Relaxed structures from a DFT study of the Frank partial of vacancy type in SiC (F-43m)

They can include metastable forms and reference structures, such as a clean host or a free molecule. Learned potentials proposed many of the starting structures, and made any amorphous part.

A clean dipole's atoms and cell (154 C and 154 Si atoms), relaxed in r2SCAN:
308
Lattice="16.4906 -16.3201 -1.4638 15.5304 16.3201 1.5181 0 0 6.1609" pbc="T T T"
Si 7.914 -2.749 -0.05
C 16.683 -11.57 0.049
Si 18.503 -10.964 0.045
Si 13.114 -10.77 0.048
C 18.527 -9.07 0.044
C 13.145 -8.876 0.047
Si 14.95 -8.363 0.048
Si 20.321 -8.413 0.039
Si 9.598 -7.935 0.047
C 20.325 -6.525 0.042
Si 16.751 -5.93 0.047
Si 22.085 -5.768 0.038
C 25.602 -5.81 0.043
Si 6.067 -5.068 0.023
Si 27.306 -4.877 0.049
C 16.739 -4.059 0.048
C 22.031 -3.915 0.04
Si 18.497 -3.468 0.043
C 6.11 -3.17 0.011
Si 23.674 -2.919 0.042
C 27.326 -2.899 0.045
Si 2.595 -2.274 0.011
Si 29.139 -2.207 0.048
C 18.479 -1.606 0.039
Si 20.211 -0.995 0.035
Si 9.756 -0.56 0.007
C 2.709 -0.361 0.01
C 29.2 -0.275 0.041
C 14.779 -14.056 0.054
Si 16.621 -13.469 0.054
C 14.963 -6.486 0.05
C 9.612 -6.051 0.053
Si 11.423 -5.604 0.067
C 11.442 -3.725 0.093
Si 13.255 -3.287 0.076
C 13.299 -1.439 0.1
Si 15.079 -0.888 0.069
C 9.33 2.848 1.425
Si 3.705 0.253 1.537
C 3.813 2.175 1.511
Si 5.663 2.816 1.494
C 14.415 3.467 1.549
Si 10.906 3.849 1.514
C 5.644 4.779 1.494
Si 7.379 5.662 1.469
C 10.876 5.717 1.508
C 16.17 5.927 1.541
Si 12.616 6.491 1.525
Si 17.949 6.491 1.545
C 7.392 7.601 1.491
C 12.619 8.377 1.52
C 17.965 8.365 1.538
Si 9.075 8.593 1.505
Si 19.765 8.881 1.542
Si 14.4 9.05 1.527
C 19.792 10.768 1.537
C 14.425 10.944 1.523
Si 16.234 11.557 1.528
C 16.292 13.455 1.523
C 17.53 -14.11 1.592
Si 13.894 -13.391 1.594
C 19.41 -11.592 1.581
C 13.972 -11.476 1.59
Si 15.793 -10.921 1.59
Si 21.219 -10.925 1.572
C 15.825 -9.029 1.589
C 21.232 -9.003 1.576
C 10.468 -8.648 1.582
Si 17.627 -8.448 1.586
Si 12.278 -8.185 1.588
Si 22.983 -8.177 1.57
C 17.63 -6.57 1.588
C 12.295 -6.308 1.593
C 23.008 -6.269 1.577
Si 19.408 -5.952 1.583
C 6.931 -5.768 1.57
Si 14.098 -5.822 1.593
Si 8.736 -5.312 1.579
Si 24.717 -5.294 1.583
C 19.359 -4.094 1.584
C 14.114 -3.96 1.6
C 8.742 -3.378 1.582
Si 15.889 -3.411 1.592
Si 21.091 -3.433 1.58
C 24.738 -3.374 1.583
Si 10.558 -2.992 1.63
C 3.485 -2.941 1.552
Si 5.33 -2.413 1.56
Si 26.386 -2.334 1.584
C 20.996 -1.612 1.577
C 15.918 -1.547 1.592
Si 22.777 -1.227 1.57
Si 17.669 -0.964 1.582
Si 12.414 -0.768 1.624
C 5.561 -0.464 1.55
C 26.422 -0.229 1.57
Si 30.165 0.347 1.578
C 23.058 0.566 1.564
C 17.808 0.896 1.574
Si 19.566 1.471 1.566
Si 14.354 1.616 1.602
C 24.958 2.77 1.566
Si 26.77 3.158 1.566
C 19.636 3.318 1.558
Si 21.438 3.78 1.558
Si 16.169 4.058 1.552
C 26.836 5.065 1.563
C 21.478 5.642 1.552
Si 23.292 6.076 1.553
C 23.312 7.955 1.552
C 10.514 -1.072 1.68
C 12.551 1.047 1.656
Si 24.866 0.91 1.928
Si 8.333 3.166 2.943
C 6.593 2.186 3.043
C 8.278 5.152 3.017
Si 9.954 6.187 3.04
C 9.975 8.088 3.045
C 15.473 16.008 3.049
C 14.781 -14.057 3.135
Si 16.624 -13.471 3.134
C 16.685 -11.571 3.129
Si 18.505 -10.967 3.125
Si 13.114 -10.769 3.13
C 18.528 -9.072 3.124
C 13.144 -8.875 3.131
Si 14.95 -8.363 3.131
Si 20.322 -8.415 3.119
Si 9.597 -7.936 3.114
C 14.962 -6.485 3.135
C 20.326 -6.526 3.121
C 9.612 -6.053 3.109
Si 16.75 -5.93 3.13
Si 22.086 -5.769 3.118
C 25.603 -5.812 3.124
Si 11.425 -5.613 3.123
Si 6.071 -5.063 3.11
Si 27.307 -4.878 3.129
C 16.737 -4.059 3.134
C 22.032 -3.915 3.119
C 11.45 -3.742 3.128
Si 18.496 -3.468 3.126
Si 13.259 -3.292 3.132
C 6.119 -3.162 3.116
Si 23.675 -2.917 3.122
C 27.328 -2.901 3.126
Si 2.594 -2.274 3.085
Si 29.143 -2.214 3.13
C 18.476 -1.606 3.125
C 13.305 -1.446 3.127
Si 20.208 -0.998 3.119
Si 15.082 -0.892 3.121
C 2.708 -0.36 3.066
C 29.219 -0.282 3.124
Si 0.908 0.304 3.063
Si 27.429 0.389 3.117
C 20.383 0.829 3.113
C 15.223 0.964 3.11
Si 22.184 1.25 3.109
Si 16.974 1.548 3.105
C 27.586 2.374 3.109
Si 2.887 2.82 3.052
C 22.29 3.096 3.101
C 17.022 3.413 3.094
C 11.848 3.457 3.075
Si 24.111 3.512 3.103
Si 18.789 3.972 3.095
Si 13.567 4.087 3.084
C 24.152 5.38 3.098
C 18.816 5.834 3.087
Si 25.976 5.786 3.102
C 13.532 5.94 3.071
Si 20.615 6.325 3.09
Si 15.295 6.564 3.077
C 20.636 8.2 3.085
C 15.3 8.439 3.071
Si 22.447 8.66 3.09
Si 11.708 8.941 3.056
Si 17.091 9.025 3.076
C 11.731 10.866 3.054
C 17.125 10.914 3.07
Si 18.937 11.466 3.075
Si 13.521 11.562 3.059
C 13.558 13.473 3.054
Si 15.39 14.099 3.058
Si 7.927 -2.731 3.206
Si 6.442 0.157 3.171
Si 11.799 1.673 3.273
Si 9.73 -0.371 3.373
C 7.99 -0.886 3.794
C 10.051 1.381 4.188
Si 24.866 0.911 4.292
C 9.361 2.797 4.447
C 6.933 -5.784 4.65
C 3.458 -2.952 4.632
Si 5.273 -2.401 4.638
C 5.359 -0.435 4.631
Si 3.629 0.267 4.617
C 3.795 2.187 4.594
Si 5.653 2.834 4.58
C 24.958 2.772 4.643
Si 26.77 3.159 4.649
C 19.633 3.318 4.64
C 14.433 3.468 4.628
Si 21.436 3.779 4.641
Si 10.927 3.924 4.588
Si 16.177 4.064 4.632
C 5.636 4.788 4.576
C 26.836 5.066 4.644
C 21.477 5.641 4.633
Si 7.37 5.672 4.56
C 10.876 5.755 4.591
C 16.174 5.931 4.621
Si 23.292 6.075 4.64
Si 12.622 6.504 4.605
Si 17.952 6.494 4.625
C 7.389 7.608 4.573
C 23.311 7.954 4.633
C 12.621 8.384 4.6
C 17.966 8.367 4.618
Si 9.076 8.59 4.586
Si 19.767 8.884 4.623
Si 14.401 9.054 4.608
C 19.795 10.771 4.619
C 14.426 10.947 4.602
Si 16.234 11.558 4.607
C 16.291 13.456 4.6
C 17.529 -14.11 4.677
Si 13.891 -13.392 4.673
C 19.409 -11.592 4.667
C 13.973 -11.477 4.67
Si 15.793 -10.922 4.669
Si 21.217 -10.925 4.656
C 15.827 -9.03 4.669
C 21.232 -9.002 4.659
C 10.463 -8.638 4.663
Si 17.628 -8.449 4.666
Si 12.274 -8.177 4.67
Si 22.982 -8.175 4.652
C 17.632 -6.571 4.667
C 12.284 -6.291 4.676
C 23.008 -6.268 4.658
Si 19.409 -5.952 4.663
Si 14.092 -5.814 4.675
Si 8.757 -5.381 4.659
Si 24.717 -5.295 4.663
C 19.362 -4.096 4.664
C 14.1 -3.947 4.683
C 8.811 -3.535 4.662
Si 15.88 -3.405 4.674
Si 21.093 -3.434 4.66
C 24.738 -3.375 4.663
Si 10.62 -3.087 4.683
Si 26.385 -2.334 4.664
C 21 -1.612 4.657
C 15.894 -1.538 4.675
C 10.738 -1.25 4.697
Si 22.781 -1.227 4.658
Si 17.656 -0.962 4.664
Si 12.529 -0.807 4.695
C 26.419 -0.228 4.664
Si 30.171 0.347 4.666
C 23.06 0.567 4.653
C 17.786 0.899 4.659
C 12.754 1.005 4.697
Si 19.556 1.471 4.655
Si 14.446 1.611 4.664
C 7.992 -0.894 5.55
C 10.274 1.069 5.635
Si 6.443 0.157 6.087
C 6.602 2.181 6.105
Si 2.885 2.821 6.135
Si 8.376 3.13 6.06
C 11.853 3.452 6.135
C 8.286 5.132 6.077
C 13.533 5.942 6.149
Si 9.952 6.185 6.129
C 9.974 8.088 6.13
Si 11.708 8.941 6.139
C 11.731 10.866 6.136
Si 13.522 11.562 6.141
C 13.561 13.474 6.137
Si 15.395 14.099 6.14
C 15.489 16.008 6.132
Si 0.909 0.304 6.161
Si 27.385 0.406 6.196
C 20.403 0.83 6.19
C 15.21 0.969 6.232
Si 22.221 1.254 6.188
Si 16.965 1.549 6.208
Si 11.887 1.656 6.208
C 27.583 2.38 6.189
C 22.291 3.097 6.181
C 17.02 3.413 6.178
Si 24.118 3.47 6.183
Si 18.788 3.972 6.178
Si 13.571 4.091 6.159
C 24.156 5.359 6.179
C 18.813 5.833 6.168
Si 25.973 5.788 6.183
Si 20.612 6.322 6.171
Si 15.296 6.564 6.157
C 20.632 8.195 6.166
C 15.299 8.438 6.151
Si 22.441 8.654 6.171
Si 17.09 9.023 6.156
C 17.12 10.911 6.15
Si 18.929 11.462 6.155

A clean dipole's atoms and cell (156 C and 156 Si atoms), relaxed in r2SCAN:
312
Lattice="17.0786 -16.3008 -1.3786 15.2751 16.3008 1.73 0 0 6.1609" pbc="T T T"
Si 6.97 -5.092 0.046
C 6.997 -3.149 0.03
Si 3.39 -2.243 0.007
C 12.312 -11.452 0.14
Si 10.581 -8.091 0.113
C 10.591 -6.213 0.111
Si 12.431 -5.812 0.145
Si 8.861 -2.906 0.11
C 15.937 -14.081 0.173
Si 17.762 -13.443 0.177
C 17.78 -11.544 0.18
Si 14.146 -10.9 0.156
Si 19.587 -10.871 0.199
C 14.173 -9.008 0.154
C 19.603 -8.969 0.204
Si 15.985 -8.419 0.174
Si 21.384 -8.224 0.23
C 15.997 -6.543 0.175
C 21.4 -6.324 0.228
Si 17.783 -5.912 0.193
C 12.467 -3.975 0.155
C 17.763 -4.047 0.188
C 23.162 -3.582 0.244
Si 14.252 -3.412 0.171
Si 19.515 -3.38 0.196
C 14.302 -1.559 0.172
C 19.39 -1.543 0.153
Si 11.017 -0.906 0.162
Si 16.012 -0.932 0.17
C 26.7 -5.681 0.329
Si 23.155 -5.49 0.26
C 10.941 0.879 0.332
C 28.472 -2.955 0.367
Si 24.897 -2.639 0.368
C 30.286 -0.334 0.381
Si 28.493 0.298 0.409
C 25.021 -0.659 0.532
Si 23.393 -0.148 1.312
C 6.057 -0.313 1.425
Si 6.148 -2.349 1.545
C 0.647 -0.317 1.546
Si 4.274 0.336 1.502
C 7.858 -5.841 1.601
Si 9.707 -5.497 1.642
C 4.306 -2.91 1.553
Si 20.145 1.563 1.636
C 4.326 2.286 1.565
Si 6.108 3.066 1.591
C 6.114 5.01 1.613
C 18.678 -14.065 1.718
Si 15.022 -13.447 1.71
C 15.048 -11.547 1.702
C 20.5 -11.475 1.742
Si 16.869 -10.926 1.717
Si 11.446 -10.713 1.671
C 16.89 -9.037 1.719
C 11.464 -8.811 1.662
Si 18.69 -8.379 1.739
Si 13.289 -8.338 1.688
C 13.309 -6.473 1.691
C 18.698 -6.496 1.739
Si 15.108 -5.913 1.711
C 15.115 -4.05 1.714
C 20.453 -3.913 1.747
C 9.747 -3.63 1.654
Si 16.877 -3.432 1.724
Si 11.612 -3.329 1.692
C 16.839 -1.57 1.71
C 11.792 -1.532 1.7
C 22.004 -1.319 1.673
Si 13.496 -0.919 1.714
Si 18.545 -0.924 1.692
C 18.453 0.929 1.672
Si 15.127 1.569 1.721
C 9.716 3.058 1.711
C 15.056 3.434 1.706
C 20.288 3.384 1.68
Si 22.104 3.784 1.688
Si 11.477 3.864 1.709
Si 16.804 4.059 1.697
C 22.162 5.621 1.737
C 11.429 5.731 1.699
Si 7.84 5.921 1.663
C 16.793 5.924 1.709
Si 13.2 6.464 1.706
Si 18.579 6.502 1.715
C 7.862 7.833 1.659
C 13.198 8.348 1.712
C 18.592 8.37 1.732
Si 9.599 8.698 1.693
Si 14.99 9.021 1.721
C 15.005 10.913 1.731
Si 11.381 11.414 1.724
Si 16.817 11.541 1.738
C 16.84 13.44 1.74
Si 13.193 14.044 1.745
Si 22.278 -10.712 1.77
C 22.294 -8.793 1.776
Si 24.035 -7.932 1.813
C 24.061 -6.021 1.81
Si 20.474 -5.783 1.76
Si 22.2 -3.139 1.764
C 13.435 0.929 1.762
Si 24.02 5.914 1.813
C 24.024 7.817 1.811
Si 20.41 8.866 1.752
C 20.423 10.758 1.757
Si 25.787 -5.133 1.869
C 25.803 -3.188 1.906
Si 27.559 -2.351 1.912
Si 31.201 0.306 1.913
Si 9.97 1.242 1.9
C 25.686 2.329 1.87
Si 27.547 2.911 1.886
C 27.604 -0.375 1.969
Si 25.818 0.204 2.033
C 8.629 -0.001 2.576
Si 6.899 0.464 2.948
C 9.214 -1.139 3.021
Si 22.662 1.342 2.957
Si 6.97 -5.092 3.127
C 6.997 -3.149 3.111
Si 3.39 -2.243 3.087
C 3.361 -0.315 3.053
Si 1.567 0.32 3.08
C 7.026 2.473 3.135
Si 3.41 2.908 3.106
C 12.312 -11.452 3.22
Si 14.146 -10.9 3.237
C 14.173 -9.008 3.234
Si 10.581 -8.091 3.193
C 10.591 -6.213 3.192
Si 12.431 -5.812 3.226
C 12.467 -3.975 3.236
Si 8.861 -2.906 3.19
C 19.39 -1.543 3.234
Si 11.017 -0.906 3.243
Si 21.067 -0.848 3.213
C 20.907 0.956 3.163
Si 17.65 1.563 3.221
C 22.98 3.099 3.227
C 17.671 3.427 3.233
Si 8.759 3.486 3.232
Si 14.165 4.04 3.247
Si 19.432 4.015 3.226
C 8.748 5.395 3.215
C 14.124 5.901 3.247
Si 10.5 6.251 3.235
C 10.512 8.152 3.236
C 15.937 -14.081 3.254
Si 17.762 -13.443 3.258
C 17.78 -11.544 3.261
Si 19.587 -10.871 3.279
C 19.603 -8.969 3.284
Si 15.985 -8.419 3.254
Si 21.384 -8.225 3.31
C 15.997 -6.543 3.256
C 21.4 -6.324 3.308
Si 17.783 -5.912 3.274
Si 23.155 -5.49 3.34
C 17.763 -4.047 3.269
C 23.162 -3.582 3.324
Si 14.252 -3.412 3.252
Si 19.515 -3.38 3.277
C 14.302 -1.559 3.253
Si 16.012 -0.932 3.25
C 15.948 0.935 3.255
Si 12.599 1.538 3.313
C 12.428 3.369 3.253
C 19.458 5.86 3.254
Si 21.279 6.306 3.276
Si 15.899 6.542 3.25
C 21.295 8.172 3.296
C 15.901 8.418 3.261
Si 23.132 8.556 3.337
Si 12.28 8.921 3.251
Si 17.702 9.018 3.271
C 12.296 10.829 3.264
C 17.723 10.907 3.28
Si 14.092 11.519 3.272
Si 19.546 11.466 3.291
C 14.107 13.424 3.283
Si 15.923 14.073 3.28
C 26.7 -5.681 3.41
C 28.472 -2.955 3.448
Si 24.896 -2.639 3.449
C 10.941 0.879 3.412
C 28.46 2.238 3.437
Si 24.853 3.194 3.371
C 24.904 5.143 3.376
C 30.286 -0.334 3.462
Si 28.493 0.298 3.489
C 25.021 -0.658 3.612
Si 23.394 -0.147 4.391
C 6.057 -0.313 4.505
C 4.306 -2.91 4.634
Si 6.148 -2.349 4.626
C 0.647 -0.317 4.626
Si 4.274 0.336 4.583
C 4.326 2.286 4.646
C 11.464 -8.811 4.742
C 7.858 -5.841 4.681
Si 9.707 -5.497 4.723
C 9.747 -3.63 4.735
Si 20.145 1.563 4.717
Si 6.108 3.066 4.671
C 6.114 5.01 4.693
Si 7.84 5.921 4.744
C 7.862 7.833 4.739
C 18.678 -14.065 4.799
Si 15.022 -13.447 4.791
C 15.048 -11.547 4.782
C 20.5 -11.475 4.823
Si 16.869 -10.926 4.798
Si 11.446 -10.713 4.751
C 16.89 -9.037 4.799
Si 18.69 -8.379 4.82
Si 13.289 -8.338 4.768
C 13.309 -6.473 4.771
C 18.698 -6.496 4.819
Si 15.108 -5.913 4.792
Si 20.474 -5.783 4.841
C 15.115 -4.05 4.794
C 20.453 -3.913 4.828
Si 16.877 -3.433 4.804
Si 11.612 -3.329 4.773
Si 22.2 -3.139 4.844
C 16.839 -1.57 4.79
C 11.792 -1.532 4.78
C 22.004 -1.318 4.753
Si 13.496 -0.919 4.794
Si 18.544 -0.924 4.773
C 13.435 0.929 4.842
C 18.453 0.929 4.752
Si 15.127 1.569 4.802
C 9.716 3.058 4.791
C 15.056 3.434 4.786
C 20.288 3.384 4.761
Si 22.104 3.784 4.768
Si 11.477 3.864 4.79
Si 16.804 4.059 4.778
C 22.162 5.621 4.818
C 11.429 5.731 4.779
C 16.793 5.924 4.789
Si 13.2 6.464 4.786
Si 18.579 6.502 4.796
C 13.198 8.348 4.792
C 18.592 8.37 4.812
Si 9.599 8.698 4.773
Si 20.41 8.866 4.832
Si 14.99 9.021 4.801
C 20.423 10.758 4.837
C 15.005 10.913 4.812
Si 11.381 11.414 4.805
Si 16.817 11.541 4.819
C 16.84 13.44 4.821
Si 13.193 14.044 4.826
Si 22.278 -10.712 4.851
C 22.294 -8.793 4.856
Si 24.035 -7.932 4.893
C 24.061 -6.021 4.89
Si 25.787 -5.133 4.95
Si 24.02 5.914 4.893
C 24.024 7.817 4.891
C 25.803 -3.187 4.986
Si 27.559 -2.351 4.992
C 27.604 -0.375 5.05
Si 31.201 0.306 4.994
Si 9.97 1.242 4.98
C 25.686 2.329 4.951
Si 27.547 2.911 4.966
Si 25.817 0.204 5.113
C 8.629 -0.001 5.656
Si 6.899 0.464 6.029
Si 22.663 1.341 6.038
C 9.214 -1.139 6.102
C 3.361 -0.315 6.133
Si 1.567 0.32 6.161
C 20.908 0.956 6.244
C 7.026 2.473 6.216
Si 3.41 2.908 6.186
Si 21.067 -0.848 6.293
C 15.948 0.935 6.335
Si 17.65 1.563 6.301
C 22.98 3.098 6.307
C 12.428 3.369 6.334
C 17.671 3.427 6.314
Si 8.759 3.486 6.312
Si 14.165 4.04 6.327
Si 19.432 4.015 6.306
C 8.748 5.395 6.295
C 14.124 5.901 6.327
C 19.458 5.86 6.334
Si 10.5 6.251 6.315
Si 15.899 6.542 6.331
C 10.512 8.152 6.316
C 15.901 8.418 6.342
Si 12.28 8.921 6.332
C 12.296 10.829 6.344
Si 12.599 1.538 6.394
Si 21.279 6.306 6.356
C 21.295 8.172 6.377
Si 23.132 8.556 6.417
Si 17.702 9.018 6.352
C 17.723 10.907 6.36
Si 14.092 11.519 6.352
Si 19.546 11.466 6.372
C 14.107 13.424 6.363
Si 15.923 14.073 6.361
C 28.46 2.238 6.518
Si 24.853 3.194 6.451
C 24.904 5.143 6.456
